Relaxed structures from a DFT study of these cases:
- an O vacancy with 2 La in place of Hf and Zr beside it near the interface of orthorhombic Hf0.5Zr0.5O2(100) on amorphous SiO2
- an O vacancy near the interface of orthorhombic Hf0.5Zr0.5O2(100) on amorphous SiO2

They can include metastable forms and reference structures, such as a clean host or a free molecule. Learned potentials proposed many of the starting structures, and made any amorphous part.

A periodic cell (Hf24La2O173Si37Zr24, charge -2), relaxed in r2SCAN:
260
Lattice="11.3069 0 0 0.0483 11.343 0 0 0 25.8547" pbc="T T T"
O 11.207 10.269 0.032
O 6.759 1.09 0.115
O 2.889 6.014 0.133
O 4.957 7.674 0.237
O 7.289 8.868 0.233
O 9.341 1.917 0.287
O 4.916 4.162 0.34
O 0.383 6.812 0.264
O 2.466 10.934 0.359
Zr 2.425 1.865 0.963
Zr 9.129 4.157 0.952
Hf 1.117 5.013 0.968
Hf 3.586 9.336 1.079
Zr 11.319 8.612 1.201
Hf 5.927 2.819 1.324
Zr 4.661 5.852 1.298
Zr 6.86 10.728 1.261
Hf 10.485 0.632 1.443
Hf 8.247 7.431 1.392
O 4.273 1.637 1.73
O 8.821 10.775 1.709
O 10.932 3.732 1.822
O 6.614 6.234 1.827
O 1.894 8.468 1.847
O 0.959 1.128 2.45
O 7.697 3.359 2.392
O 2.039 3.452 2.397
O 5.329 10.12 2.368
O 3.183 5.631 2.63
O 8.913 5.65 2.563
O 9.918 7.965 2.552
O 6.504 1.06 2.689
O 4.174 7.958 2.671
O 11.058 10.268 2.679
O 5.286 4.103 2.933
O 0.697 6.184 2.899
O 7.498 8.722 2.933
O 3.028 10.764 2.997
O 9.81 1.659 3.085
Zr 4.628 0.56 3.612
Zr 0.276 2.901 3.624
Zr 7.08 5.175 3.648
Zr 2.443 7.38 3.646
Zr 9.293 9.736 3.738
Hf 7.968 1.86 4.001
Hf 3.434 4.141 4.008
Hf 10.315 6.36 4.029
Hf 5.674 8.641 3.971
Hf 1.282 10.929 3.989
O 3.499 2.049 4.387
O 5.841 6.579 4.441
O 10.345 4.293 4.493
O 1.264 8.846 4.474
O 8.108 11.149 4.475
O 0.528 1.339 5.031
O 7.31 3.608 5.011
O 5.077 10.391 4.997
O 2.768 5.877 5.111
O 9.597 8.152 5.059
O 6.2 1.343 5.241
O 1.683 3.628 5.179
O 8.48 5.894 5.196
O 3.986 8.129 5.282
O 10.748 10.441 5.264
O 6.996 8.866 5.641
O 9.182 2.063 5.726
O 4.702 4.322 5.658
O 0.199 6.584 5.697
O 2.484 11.13 5.697
Zr 2.323 1.87 6.278
Zr 9.133 4.15 6.299
Zr 4.623 6.4 6.318
Zr 0.086 8.713 6.306
Zr 6.883 10.955 6.283
Hf 10.382 0.694 6.641
Hf 5.865 2.918 6.601
Hf 8.135 7.508 6.639
Hf 3.655 9.743 6.634
Hf 1.384 5.213 6.667
O 4.173 1.733 7.045
O 6.473 6.32 7.115
O 1.95 8.584 7.09
O 8.72 10.862 7.11
O 10.972 4.023 7.157
O 0.865 1.216 7.643
O 7.617 3.486 7.633
O 5.428 10.27 7.603
O 3.167 5.734 7.682
O 9.918 8.065 7.658
O 2.046 3.464 7.825
O 8.896 5.755 7.794
O 6.548 1.229 7.865
O 4.282 8.046 7.903
O 11.086 10.321 7.852
O 5.274 4.009 8.323
O 0.771 6.364 8.33
O 7.517 8.605 8.348
O 9.783 1.771 8.404
O 3.047 10.838 8.385
Zr 4.82 0.64 8.893
Zr 0.218 2.923 8.93
Zr 7.088 5.176 8.934
Zr 2.501 7.554 8.905
Zr 9.24 9.899 8.971
Hf 3.505 4.111 9.244
Hf 10.203 6.611 9.201
Hf 7.924 2.064 9.33
Hf 5.72 8.679 9.349
Hf 1.196 10.957 9.266
O 1.184 8.859 9.623
O 3.649 2.064 9.687
O 5.645 6.584 9.754
O 8.082 11.284 9.832
O 10.706 4.602 9.998
O 2.727 5.92 10.233
O 5.17 10.485 10.215
O 0.632 1.373 10.257
O 9.57 8.316 10.275
O 1.715 3.627 10.384
O 8.425 6.131 10.376
O 10.709 10.545 10.434
O 6.986 3.834 10.534
O 6.149 1.501 10.613
O 3.901 8.248 10.67
O 11.319 6.812 10.99
O 6.954 8.878 11.017
O 8.982 2.3 11.085
O 4.474 4.266 11.16
O 2.148 10.717 11.223
Zr 8.97 4.285 11.318
Hf 1.069 5.237 11.355
Zr 4.449 6.395 11.454
Zr 0.17 8.87 11.477
La 2.557 1.682 11.646
Zr 6.807 10.937 11.625
Hf 8.234 7.577 11.913
Hf 5.942 3.013 12.087
La 10.22 0.783 12.179
O 6.383 6.26 12.191
O 1.79 8.29 12.385
O 11.001 3.966 12.51
Hf 3.298 9.545 12.515
O 8.491 10.905 12.552
O 9.918 8.229 12.904
O 2.24 5.722 12.957
O 8.796 5.79 13.004
O 6.071 1.13 13.101
O 5.381 10.115 13.177
O 11.184 10.294 13.243
O 3.474 0.34 13.285
O 7.484 3.692 13.303
O 4.531 7.379 13.365
O 4.371 3.028 13.457
O 1.81 3.037 13.617
Si 6.093 7.028 13.647
O 7.253 8.111 13.656
Si 4.972 0.204 13.887
Si 0.325 3.67 13.953
Si 7.89 5.05 14.141
Si 10.363 9.207 14.115
Si 3.209 3.252 14.502
O 2.759 9.488 14.482
O 10.868 2.378 14.597
Si 2.081 5.768 14.581
O 6.537 5.822 14.687
O 0.602 5.013 14.796
O 0.197 8.486 15.002
O 3.173 4.715 15.171
O 9.177 9.576 15.171
Si 1.77 8.65 15.389
O 5.01 0.481 15.524
O 8.828 4.897 15.483
O 2.229 7.084 15.472
O 3.001 2.121 15.642
O 0.326 0.184 15.973
Si 11.009 1.665 16.071
Si 4.286 1.604 16.458
O 9.403 7.323 16.532
O 9.486 1.494 16.566
O 5.179 2.974 16.605
Si 9.123 8.921 16.656
Si 9.388 5.73 16.767
O 1.637 9.386 16.874
O 0.513 2.687 17.039
O 10.804 5.077 17.212
Si 0.447 10.429 17.199
O 7.584 3.007 17.444
O 7.689 9.144 17.439
O 10.322 9.677 17.472
Si 6.101 3.471 17.829
Si 8.779 2.057 17.898
O 3.847 1.195 17.978
Si 11.144 3.755 18.074
O 8.573 5.461 18.121
O 6.06 5.049 18.215
O 0.641 0.048 18.499
O 8.23 0.795 18.722
O 9.87 2.951 18.706
Si 7.044 8.864 18.919
Si 7.306 5.737 19.036
O 5.666 2.635 19.142
O 0.781 4.185 19.296
O 7.271 7.316 19.269
O 5.447 9.036 19.252
Si 4.364 1.73 19.435
O 1.28 6.806 19.645
O 0.687 9.344 19.931
O 7.81 9.848 19.952
Si 0.332 10.903 20.003
Si 8.536 11.281 20.062
O 4.836 0.457 20.279
Si 1.194 5.338 20.336
O 10.09 11.071 20.337
O 3.365 2.576 20.413
O 7.494 5.027 20.471
Si 1.556 8.148 20.52
O 3.115 8.571 20.465
Si 4.707 8.709 20.68
O 2.667 5.033 20.884
O 1.081 0.384 21.118
O 5.101 4.344 21.201
O 7.933 0.805 21.277
Si 3.601 3.855 21.428
O 5.286 7.366 21.377
O 0.217 5.439 21.633
Si 6.595 4.559 21.73
O 5.027 9.831 21.81
Si 4.731 0.073 21.851
O 0.965 7.912 22.009
O 7.188 3.168 22.264
O 3.293 0.399 22.431
Si 7.259 1.581 22.487
Si 1.717 0.639 22.575
O 5.802 0.919 22.714
Si 0.448 6.576 22.792
O 6.529 5.687 22.891
Si 5.517 6.96 22.938
O 3.395 3.653 23.022
O 1.41 2.134 23.116
O 10.402 6.731 23.648
O 4.12 6.651 23.657
O 1.218 10.921 23.671
O 8.194 1.389 23.791
O 1.651 6.234 23.791
O 6.228 8.163 23.771
Si 2.506 2.853 24.133
Si 2.842 6.959 24.652
O 3.305 1.732 24.949
O 2.696 8.493 25.118
Si 7.976 1.925 25.285
Si 10.213 6.459 25.261
Si 5.9 8.685 25.257
Si 1.151 11.105 25.268
O 1.873 3.604 25.467
O 10.71 4.823 25.52
O 7.474 3.43 25.596
O 5.229 10.119 25.59
O 0.603 1.235 25.768
O 8.658 5.924 25.797
O 9.713 8.004 25.841

A periodic cell (Hf24La2O173Si37Zr24, charge -1, net moment 1 μB), relaxed in r2SCAN:
260
Lattice="11.3069 0 0 0.0483 11.343 0 0 0 25.8547" pbc="T T T"
O 11.194 10.28 0.027
O 6.751 1.094 0.116
O 2.878 6.018 0.134
O 4.95 7.678 0.233
O 7.28 8.868 0.24
O 9.332 1.92 0.293
O 4.904 4.156 0.348
O 0.365 6.805 0.27
O 2.454 10.936 0.354
Zr 9.121 4.154 0.949
Hf 1.106 5.001 0.942
Zr 2.425 1.865 0.952
Hf 3.575 9.332 1.056
Zr 11.307 8.617 1.183
Hf 5.925 2.816 1.323
Zr 4.653 5.855 1.287
Zr 6.852 10.73 1.252
Hf 10.482 0.634 1.435
Hf 8.241 7.43 1.388
O 4.271 1.634 1.731
O 8.815 10.773 1.711
O 10.923 3.736 1.823
O 6.606 6.234 1.83
O 1.88 8.472 1.845
O 0.952 1.131 2.448
O 7.693 3.362 2.401
O 2.034 3.456 2.393
O 5.326 10.124 2.366
O 9.916 7.964 2.545
O 3.193 5.633 2.636
O 8.901 5.653 2.575
O 6.503 1.062 2.693
O 4.165 7.965 2.661
O 11.055 10.267 2.675
O 5.287 4.093 2.945
O 0.697 6.184 2.912
O 7.494 8.717 2.941
O 3.023 10.767 3
O 9.806 1.657 3.089
Zr 4.62 0.56 3.601
Zr 0.273 2.902 3.615
Zr 7.067 5.175 3.644
Zr 2.428 7.381 3.622
Zr 9.287 9.739 3.72
Hf 7.966 1.86 3.996
Hf 3.431 4.135 4
Hf 10.31 6.356 4.022
Hf 5.663 8.645 3.954
Hf 1.276 10.931 3.979
O 3.483 2.043 4.381
O 5.829 6.582 4.44
O 10.339 4.292 4.496
O 1.256 8.845 4.478
O 8.104 11.148 4.478
O 0.523 1.338 5.03
O 7.308 3.61 5.029
O 5.074 10.392 4.997
O 2.757 5.876 5.109
O 9.587 8.155 5.055
O 6.204 1.348 5.248
O 1.676 3.628 5.181
O 8.477 5.891 5.221
O 3.969 8.135 5.27
O 10.739 10.444 5.261
O 6.986 8.868 5.644
O 9.178 2.062 5.737
O 4.698 4.316 5.663
O 0.182 6.587 5.712
O 2.476 11.127 5.7
Zr 2.327 1.869 6.267
Zr 9.125 4.139 6.299
Zr 4.581 6.404 6.281
Zr 0.085 8.716 6.291
Zr 6.882 10.95 6.269
Hf 10.391 0.687 6.628
Hf 5.892 2.924 6.602
Hf 8.133 7.516 6.615
Hf 3.65 9.741 6.623
Hf 1.364 5.208 6.655
O 4.187 1.752 7.025
O 6.437 6.326 7.092
O 1.944 8.568 7.095
O 8.718 10.857 7.118
O 10.951 4.048 7.169
O 0.859 1.22 7.633
O 5.426 10.271 7.604
O 7.655 3.492 7.696
O 3.148 5.742 7.683
O 9.917 8.04 7.65
O 2.034 3.469 7.815
O 6.543 1.228 7.864
O 8.801 5.757 7.854
O 4.278 8.051 7.905
O 11.092 10.316 7.854
O 5.286 4.063 8.319
O 9.785 1.792 8.411
O 0.759 6.322 8.373
O 7.513 8.58 8.351
O 3.046 10.838 8.378
Zr 4.784 0.657 8.882
Zr 0.254 2.904 8.938
Zr 6.946 5.297 8.892
Zr 2.496 7.556 8.9
Zr 9.267 9.859 8.953
Hf 3.482 4.133 9.223
Hf 10.189 6.562 9.19
Hf 7.934 1.946 9.309
Hf 5.705 8.732 9.333
Hf 1.212 10.96 9.296
O 3.625 2.109 9.615
O 1.178 8.839 9.639
O 5.635 6.603 9.735
O 8.083 11.256 9.793
O 10.485 4.492 9.954
O 0.664 1.376 10.242
O 5.176 10.511 10.211
O 2.728 5.948 10.259
O 9.559 8.267 10.262
O 1.676 3.687 10.385
O 7.225 3.803 10.37
O 8.424 6.04 10.407
O 10.711 10.52 10.432
O 6.211 1.488 10.558
O 3.939 8.258 10.687
O 9.062 2.34 11.038
O 11.254 6.725 11.023
O 6.956 8.878 11.014
O 4.529 4.304 11.086
O 2.182 10.739 11.221
Hf 1.121 5.266 11.431
Zr 8.99 4.319 11.461
Zr 4.408 6.422 11.511
Zr 0.145 8.832 11.482
Zr 6.813 10.936 11.644
La 2.667 1.744 11.725
Hf 8.202 7.57 11.905
Hf 5.862 2.95 11.987
La 10.304 0.798 12.169
O 6.38 6.264 12.178
O 1.797 8.261 12.332
O 11.005 4.002 12.536
Hf 3.281 9.58 12.52
O 8.519 10.936 12.505
O 9.885 8.201 12.898
O 2.359 5.737 12.968
O 8.818 5.743 13.04
O 6.083 1.127 13.099
O 7.542 3.666 13.248
O 5.384 10.113 13.169
O 11.171 10.246 13.216
O 3.476 0.329 13.34
O 4.546 7.352 13.414
O 4.427 3.119 13.507
O 1.849 3.115 13.648
Si 6.106 6.991 13.665
O 7.269 8.073 13.667
Si 4.988 0.205 13.9
Si 0.353 3.698 13.98
Si 10.343 9.18 14.111
Si 7.889 4.985 14.173
Si 3.255 3.295 14.545
O 2.706 9.495 14.455
O 10.892 2.404 14.6
Si 2.128 5.797 14.605
O 6.535 5.767 14.68
O 0.622 5.084 14.759
O 0.181 8.454 14.987
O 3.184 4.745 15.242
O 9.161 9.56 15.161
Si 1.746 8.661 15.394
O 5.042 0.482 15.534
O 8.825 4.867 15.51
O 2.256 7.115 15.484
O 3.032 2.128 15.642
O 0.312 0.188 15.961
Si 11.018 1.677 16.073
Si 4.31 1.605 16.468
O 9.386 7.311 16.524
O 9.492 1.521 16.555
O 5.2 2.975 16.62
Si 9.104 8.911 16.653
Si 9.392 5.721 16.786
O 1.612 9.399 16.867
O 0.536 2.692 17.034
O 10.818 5.072 17.2
Si 0.421 10.441 17.197
O 7.673 9.136 17.431
O 7.598 3.012 17.469
O 10.303 9.674 17.459
Si 8.797 2.061 17.906
Si 6.115 3.47 17.852
O 3.858 1.194 17.982
Si 11.164 3.756 18.075
O 8.595 5.456 18.148
O 6.077 5.049 18.233
O 0.603 0.062 18.495
O 8.264 0.787 18.718
O 9.896 2.949 18.709
Si 7.039 8.862 18.92
Si 7.32 5.738 19.056
O 5.675 2.629 19.158
O 0.802 4.19 19.292
O 7.285 7.318 19.274
O 5.443 9.026 19.255
Si 4.368 1.726 19.443
O 1.284 6.81 19.643
O 0.701 9.351 19.914
O 7.805 9.851 19.946
Si 0.326 10.904 20.004
Si 8.541 11.277 20.066
O 4.829 0.449 20.284
Si 1.204 5.343 20.335
O 3.368 2.578 20.416
O 10.089 11.053 20.366
O 7.506 5.034 20.493
Si 1.556 8.152 20.518
O 3.115 8.57 20.479
Si 4.708 8.704 20.685
O 2.676 5.041 20.889
O 1.09 0.389 21.107
O 5.109 4.343 21.203
O 7.927 0.811 21.27
Si 3.608 3.859 21.426
O 5.288 7.36 21.378
O 0.221 5.439 21.628
Si 6.599 4.558 21.743
O 5.033 9.825 21.816
Si 4.732 0.066 21.856
O 0.951 7.918 22.005
O 7.19 3.167 22.279
O 3.294 0.389 22.442
Si 7.257 1.578 22.486
Si 1.719 0.637 22.566
O 5.801 0.916 22.718
Si 0.439 6.579 22.783
O 6.522 5.681 22.909
Si 5.515 6.957 22.939
O 3.4 3.657 23.022
O 1.414 2.131 23.113
O 10.393 6.727 23.644
O 4.114 6.659 23.659
O 1.207 10.924 23.665
O 8.192 1.382 23.793
O 1.638 6.241 23.793
O 6.23 8.16 23.772
Si 2.51 2.853 24.122
Si 2.833 6.959 24.646
O 3.306 1.736 24.951
O 2.683 8.493 25.122
Si 7.97 1.925 25.28
Si 10.202 6.456 25.253
Si 5.897 8.685 25.251
Si 1.141 11.112 25.257
O 1.869 3.604 25.458
O 10.698 4.815 25.512
O 7.466 3.429 25.601
O 5.224 10.119 25.587
O 0.597 1.242 25.767
O 8.65 5.922 25.804
O 9.701 8.004 25.832

A periodic cell (Hf24La2O173Si37Zr24), relaxed in r2SCAN:
260
Lattice="11.3069 0 0 0.0483 11.343 0 0 0 25.8547" pbc="T T T"
O 11.171 10.279 0.012
O 6.725 1.085 0.113
O 2.86 6.02 0.134
O 4.929 7.672 0.236
O 9.303 1.902 0.272
O 0.338 6.794 0.282
O 7.255 8.862 0.256
O 4.88 4.147 0.357
O 2.429 10.934 0.358
Zr 2.403 1.855 0.948
Zr 9.097 4.138 0.934
Hf 1.086 4.989 0.931
Hf 3.546 9.329 1.063
Zr 11.28 8.615 1.175
Hf 5.899 2.801 1.32
Zr 4.628 5.85 1.287
Zr 6.82 10.725 1.252
Hf 10.453 0.626 1.421
Hf 8.217 7.415 1.392
O 4.245 1.621 1.745
O 8.783 10.759 1.717
O 10.901 3.716 1.807
O 6.579 6.221 1.84
O 1.851 8.458 1.852
O 0.921 1.117 2.435
O 7.666 3.347 2.398
O 2.01 3.438 2.405
O 5.307 10.106 2.38
O 9.896 7.95 2.547
O 3.17 5.613 2.637
O 8.876 5.636 2.578
O 6.472 1.05 2.706
O 4.138 7.947 2.668
O 11.026 10.254 2.657
O 0.673 6.159 2.925
O 5.263 4.071 2.96
O 7.47 8.685 2.961
O 2.998 10.751 2.989
O 9.769 1.644 3.084
Zr 4.59 0.537 3.601
Zr 0.239 2.89 3.603
Zr 7.041 5.153 3.642
Zr 2.398 7.356 3.616
Zr 9.249 9.726 3.705
Hf 7.932 1.843 3.996
Hf 3.409 4.112 4
Hf 10.282 6.334 4.019
Hf 5.635 8.618 3.96
Hf 1.244 10.915 3.955
O 3.464 2.02 4.404
O 10.305 4.274 4.495
O 5.801 6.554 4.459
O 1.225 8.828 4.478
O 8.069 11.131 4.49
O 0.492 1.315 4.997
O 7.274 3.591 5.04
O 5.038 10.367 5.003
O 2.731 5.847 5.108
O 9.554 8.135 5.062
O 1.647 3.601 5.19
O 8.443 5.873 5.233
O 10.691 10.431 5.223
O 6.172 1.328 5.291
O 3.941 8.105 5.284
O 9.142 2.058 5.738
O 4.666 4.284 5.693
O 0.151 6.559 5.727
O 6.949 8.846 5.665
O 2.446 11.104 5.688
Zr 2.293 1.84 6.253
Zr 9.082 4.125 6.302
Zr 4.549 6.364 6.286
Zr 0.046 8.693 6.259
Zr 6.832 10.924 6.282
Hf 10.338 0.662 6.572
Hf 5.872 2.904 6.638
Hf 1.338 5.172 6.647
Hf 8.1 7.489 6.619
Hf 3.609 9.713 6.617
O 4.141 1.754 7.094
O 6.404 6.293 7.129
O 1.9 8.536 7.098
O 8.667 10.866 7.132
O 10.92 4.016 7.154
O 0.775 1.209 7.563
O 5.375 10.252 7.612
O 7.625 3.481 7.722
O 3.11 5.698 7.682
O 9.878 8.03 7.675
O 2.02 3.418 7.833
O 11.052 10.279 7.757
O 6.493 1.229 7.947
O 8.779 5.741 7.873
O 4.217 8.018 7.929
O 2.994 10.851 8.348
O 9.71 1.775 8.449
O 5.266 4.023 8.38
O 0.721 6.261 8.405
O 7.464 8.546 8.361
Zr 4.691 0.651 8.896
Zr 0.205 2.896 8.902
Zr 6.941 5.262 8.911
Zr 2.427 7.507 8.892
Zr 9.235 9.866 8.94
Hf 10.145 6.583 9.21
Hf 1.113 10.934 9.183
Hf 3.457 4.069 9.257
Hf 5.667 8.658 9.303
Hf 7.928 1.859 9.386
O 1.128 8.81 9.627
O 3.569 2.057 9.791
O 5.612 6.567 9.758
O 7.936 11.193 9.814
O 10.441 4.453 9.963
O 0.633 1.347 10.09
O 2.775 5.89 10.247
O 5.058 10.438 10.201
O 9.495 8.289 10.3
O 10.639 10.54 10.281
O 1.607 3.691 10.386
O 7.294 3.745 10.426
O 8.422 6.021 10.44
O 6.082 1.483 10.667
O 3.866 8.209 10.78
O 11.254 6.777 11.01
O 6.83 8.768 11.03
O 4.591 4.242 11.125
O 2.062 10.715 11.16
O 9.004 2.196 11.312
Hf 1.132 5.331 11.401
Zr 0.051 8.996 11.44
Zr 9.079 4.275 11.48
Zr 4.43 6.379 11.551
Zr 6.635 10.82 11.565
La 2.216 1.664 11.679
Hf 8.211 7.584 11.937
Hf 5.992 3.006 12.03
O 6.405 6.157 12.224
O 1.655 8.431 12.426
Hf 3.225 9.617 12.401
O 8.311 10.584 12.505
O 11.075 4.089 12.572
O 2.413 5.882 12.88
O 9.923 8.287 12.922
O 8.862 5.737 13.028
O 3.602 0.537 13.1
O 6.275 1.101 13.173
O 5.325 10.133 13.168
O 10.892 10.605 13.229
La 9.147 0.968 13.305
O 7.692 3.592 13.331
O 4.629 3.155 13.531
O 1.996 3.282 13.544
O 4.581 7.237 13.488
Si 6.139 6.893 13.71
O 7.273 8.009 13.705
Si 5.003 0.259 13.86
Si 0.5 3.817 13.982
Si 10.343 9.346 14.087
Si 8 4.981 14.205
O 2.775 9.704 14.394
Si 3.387 3.423 14.472
Si 2.256 5.953 14.528
O 11.104 2.51 14.645
O 6.624 5.688 14.728
O 0.777 5.194 14.762
O 0.244 8.722 14.944
O 3.352 4.903 15.112
O 9.15 9.666 15.17
Si 1.822 8.842 15.327
O 2.313 7.287 15.383
O 4.974 0.543 15.487
O 8.973 4.882 15.509
O 3.054 2.283 15.574
O 0.393 0.272 15.989
Si 11.175 1.779 16.123
Si 4.289 1.694 16.43
O 9.584 1.661 16.458
O 9.466 7.364 16.473
O 5.237 3.022 16.587
Si 9.15 8.957 16.648
Si 9.482 5.78 16.788
O 1.707 9.498 16.843
O 0.654 2.764 17.119
O 10.905 5.144 17.232
Si 0.484 10.49 17.204
O 7.627 3.021 17.429
O 7.723 9.154 17.43
O 10.366 9.715 17.431
Si 6.148 3.494 17.836
O 3.806 1.295 17.932
Si 8.862 2.114 17.854
Si 11.228 3.83 18.12
O 8.636 5.514 18.117
O 6.13 5.07 18.224
O 0.619 0.106 18.51
O 8.393 0.793 18.626
O 9.931 3.011 18.677
Si 7.063 8.892 18.916
Si 7.366 5.776 19.048
O 5.687 2.632 19.12
O 5.461 9.025 19.228
O 7.337 7.355 19.283
Si 4.345 1.773 19.407
O 0.84 4.229 19.355
O 1.335 6.844 19.669
O 0.72 9.376 19.898
O 7.792 9.93 19.919
Si 0.341 10.926 20.014
Si 8.575 11.332 20.026
O 4.758 0.457 20.212
O 3.381 2.634 20.403
Si 1.244 5.39 20.385
O 10.102 11.057 20.38
O 7.545 5.065 20.481
Si 1.578 8.196 20.537
O 3.131 8.637 20.5
Si 4.731 8.736 20.672
O 2.708 5.087 20.955
O 1.104 0.411 21.113
O 7.952 0.933 21.176
O 5.15 4.352 21.197
Si 3.645 3.887 21.445
O 5.283 7.386 21.373
O 0.223 5.487 21.642
Si 6.636 4.602 21.738
Si 4.736 0.099 21.796
O 5.104 9.87 21.772
O 0.954 7.965 22.018
O 7.25 3.231 22.298
O 3.312 0.379 22.437
Si 7.276 1.635 22.435
Si 1.74 0.646 22.57
O 5.803 0.998 22.607
Si 0.431 6.626 22.796
O 6.536 5.727 22.898
Si 5.507 6.984 22.934
O 3.448 3.654 23.038
O 1.445 2.143 23.111
O 4.109 6.669 23.658
O 10.381 6.754 23.652
O 1.214 10.931 23.66
O 8.158 1.366 23.768
O 1.627 6.267 23.8
O 6.206 8.191 23.773
Si 2.536 2.857 24.127
Si 2.83 6.969 24.65
O 3.314 1.734 24.964
O 2.67 8.499 25.132
Si 7.939 1.911 25.258
Si 10.18 6.452 25.253
Si 5.874 8.687 25.26
Si 1.122 11.112 25.251
O 1.871 3.602 25.457
O 10.676 4.808 25.501
O 7.441 3.417 25.591
O 5.2 10.12 25.606
O 0.578 1.242 25.759
O 8.629 5.913 25.805
O 9.674 7.997 25.837
